Relaxed surfaces of Ta2CrFeC3 (Cm)

Miller indices refer to the conventional cell with roughly a = 10.3 Å, b = 3.1 Å, c = 5.1 Å, beta = 109.2°. A slab's termination, or an adsorbate's site, needn't be the most stable one. Unless it was free, the lattice is the bulk crystal's, which may come from another functional.

A (31-1) slab (30 C, 10 Cr, 10 Fe and 20 Ta atoms), relaxed in r2SCAN with the first 14 atoms held:
70
Lattice="6.9283 0 0 -0.4791 10.0694 0 0 0 24.2885" pbc="T T F"
Fe 1.189 4.576 11.897
Fe 4.413 9.611 11.897
C 1.939 2.75 12.123
Ta 3.986 3.52 12.077
C 6.139 4.055 12.069
C 5.164 7.784 12.123
Ta 0.282 8.555 12.077
C 2.435 9.089 12.069
C 4.654 1.463 12.168
Ta 6.797 2.012 12.155
C 0.95 6.497 12.168
Ta 3.093 7.047 12.155
Cr 2.741 0.907 12.391
Cr 5.965 5.942 12.391
C 0.087 0.189 7.552
C 6.068 3.902 7.624
C 3.312 5.224 7.552
C 2.365 8.936 7.624
Fe 2.006 0.649 7.66
C 1.836 2.594 7.697
Fe 5.231 5.684 7.66
C 5.061 7.629 7.697
Ta 3.954 3.227 7.818
Ta 1.208 4.608 7.777
Ta 0.25 8.262 7.818
Ta 4.433 9.642 7.777
Cr -0.094 2.086 8
Cr 3.131 7.121 8
Fe 0.017 0.121 9.733
Fe 3.241 5.155 9.733
C 1.277 4.6 9.818
C 4.502 9.635 9.818
C 6.702 2.042 9.938
Ta 1.913 2.494 9.944
C 3.986 3.316 9.875
Ta 6.038 4.121 9.913
C 2.999 7.076 9.938
Ta 5.138 7.529 9.944
C 0.282 8.35 9.875
Ta 2.334 9.156 9.913
Cr 4.796 1.484 10.172
Cr 1.092 6.519 10.172
Fe 6.053 4.005 14.091
Fe 2.349 9.039 14.091
Ta 1.947 2.975 14.297
C 4.084 3.468 14.268
Ta 5.172 8.01 14.297
C 0.381 8.503 14.268
C 2.598 0.892 14.405
Ta 4.739 1.434 14.354
C 6.813 2.183 14.358
C 5.823 5.927 14.405
Ta 1.035 6.469 14.354
C 3.109 7.218 14.358
Cr 0.663 0.311 14.585
Cr 3.888 5.345 14.585
Fe 3.999 3.398 16.331
Fe 0.295 8.433 16.331
Ta 6.816 2.306 16.423
Ta 3.113 7.341 16.423
Ta 2.654 0.902 16.48
Ta 5.878 5.937 16.48
C 4.766 1.59 16.627
C 2.015 2.866 16.598
Cr 1.841 4.814 16.645
C 1.062 6.625 16.627
C 5.239 7.901 16.598
Cr 5.065 9.849 16.645
C 0.557 0.309 16.658
C 3.782 5.344 16.658

A (201) slab (24 C, 8 Cr, 8 Fe and 16 Ta atoms), relaxed in r2SCAN with the first 24 atoms held:
56
Lattice="3.0782 0 0 0 16.6384 0 0 0 26.0431" pbc="T T F"
C 1.539 3.042 10.785
C 0 11.361 10.785
Ta 0 1.518 11.236
Ta 1.539 9.837 11.236
C 0 8.287 11.485
C 1.539 16.607 11.485
Ta 1.539 6.747 11.693
Ta 0 15.066 11.693
C 0 5.22 12.161
C 1.539 13.539 12.161
Fe 1.539 3.914 12.536
Fe 0 12.233 12.536
Cr 1.539 0.105 13.508
Cr 0 8.424 13.508
C 1.539 7.177 13.814
C 0 15.496 13.814
Ta 0 5.653 14.264
Ta 1.539 13.972 14.264
C 1.539 4.103 14.514
C 0 12.422 14.514
Ta 0 2.562 14.721
Ta 1.539 10.882 14.721
C 1.539 1.036 15.19
C 0 9.355 15.19
Cr 0 0.006 7.471
Cr 1.539 8.325 7.471
C 0 7.13 7.758
C 1.539 15.45 7.758
C 0 4.178 8.382
C 1.539 12.497 8.382
Ta 1.539 5.711 8.466
Ta 0 14.03 8.466
Ta 1.539 2.699 8.735
Ta 0 11.018 8.735
C 0 1.081 9.056
C 1.539 9.401 9.056
Fe 0 8.099 9.521
Fe 1.539 16.419 9.521
Cr 0 4.297 10.5
Cr 1.539 12.616 10.5
Fe 1.539 8.027 15.555
Fe 0 16.346 15.555
Cr 1.539 4.222 16.532
Cr 0 12.541 16.532
C 0 2.977 16.871
C 1.539 11.297 16.871
Ta 1.539 1.391 17.212
Ta 0 9.71 17.212
Ta 0 6.696 17.555
C 1.539 8.227 17.634
Ta 1.539 15.016 17.555
C 0 16.546 17.634
C 1.539 5.275 18.248
C 0 13.594 18.248
Fe 0 4.112 18.518
Fe 1.539 12.432 18.518

A (001) slab (12 C, 4 Cr, 4 Fe and 8 Ta atoms, net moment 2.7 μB), relaxed in r2SCAN with the first 14 atoms held:
28
Lattice="3.0782 0 0 -1.5391 5.1654 0 0 0 32.9665" pbc="T T F"
Cr 0 2.638 12.328
C 1.539 3.828 12.811
Ta 1.539 0.161 13.34
C 0 1.563 14.047
Ta 1.539 2.932 14.782
C 0 4.444 15.298
Fe 0 0.556 15.76
Cr 0 4.211 17.206
C 0 0.236 17.689
Ta 1.539 1.735 18.218
C 0 3.136 18.925
Ta 1.539 4.506 19.66
C 1.539 0.852 20.176
Fe 0 2.13 20.638
Cr 0 1.105 7.424
C 1.539 2.295 7.842
Ta 0 3.704 8.541
C 1.539 5.164 9.122
Ta 1.539 1.328 9.905
C 0 2.857 10.429
Fe 1.539 4.161 10.885
Cr 1.539 0.631 22.093
C 0 1.83 22.568
Ta 1.539 3.344 23.073
C 0 4.727 23.788
Ta 0 0.974 24.517
C 1.539 2.412 25.178
Fe 0 3.562 25.347

A (101) slab (36 C, 12 Cr, 12 Fe and 24 Ta atoms), relaxed in r2SCAN with the first 28 atoms held:
84
Lattice="3.0782 0 0 0 25.7302 0 0 0 24.9764" pbc="T T F"
Ta 0 0.301 11.367
Ta 0 13.166 11.367
C 1.539 1.847 11.528
Fe 0 10.214 11.519
C 1.539 11.572 11.463
C 1.539 14.712 11.528
Fe 0 23.079 11.519
C 1.539 24.437 11.463
C 1.539 5 11.572
Cr 0 6.284 11.568
C 1.539 17.865 11.572
Cr 0 19.149 11.568
Ta 0 3.412 11.651
Ta 0 16.277 11.651
Ta 1.539 8.386 13.326
Ta 1.539 21.251 13.326
C 0 6.792 13.422
C 0 19.657 13.422
C 0 0.22 13.531
Cr 1.539 1.504 13.526
Fe 1.539 5.434 13.478
C 0 9.933 13.487
C 0 13.085 13.531
Cr 1.539 14.369 13.526
Fe 1.539 18.3 13.478
C 0 22.798 13.487
Ta 1.539 11.497 13.609
Ta 1.539 24.362 13.609
C 1.539 8.268 7.445
C 1.539 21.133 7.445
C 1.539 1.588 7.616
Cr 0 2.837 7.627
Fe 0 7.076 7.62
Ta 0 9.873 7.577
C 1.539 11.423 7.552
C 1.539 14.453 7.616
Cr 0 15.702 7.627
Fe 0 19.941 7.62
Ta 0 22.738 7.577
C 1.539 24.288 7.552
Ta 0 0.042 7.977
Ta 0 12.907 7.977
C 0 3.481 9.432
Ta 1.539 5.109 9.443
C 0 16.346 9.432
Ta 1.539 17.974 9.443
Fe 1.539 2.107 9.567
C 0 6.634 9.584
C 0 9.768 9.649
Cr 1.539 11.061 9.637
Fe 1.539 14.973 9.567
C 0 19.499 9.584
C 0 22.633 9.649
Cr 1.539 23.926 9.637
Ta 1.539 8.178 9.718
Ta 1.539 21.043 9.718
Ta 0 3.622 15.308
Ta 0 16.487 15.308
Fe 0 0.616 15.417
C 1.539 1.996 15.372
Fe 0 13.481 15.417
C 1.539 14.861 15.372
C 1.539 5.152 15.505
Ta 0 6.721 15.515
C 1.539 8.316 15.507
Cr 0 9.595 15.468
C 1.539 18.017 15.505
Ta 0 19.587 15.515
C 1.539 21.181 15.507
Cr 0 22.46 15.468
Ta 1.539 11.683 17.065
Ta 1.539 24.548 17.065
Ta 1.539 1.847 17.402
Fe 1.539 8.956 17.377
C 0 10.141 17.421
Ta 1.539 14.712 17.402
Fe 1.539 21.821 17.377
C 0 23.006 17.421
C 0 0.298 17.473
Cr 1.539 4.731 17.533
C 0 13.163 17.473
Cr 1.539 17.596 17.533
C 0 3.439 17.566
C 0 16.304 17.566
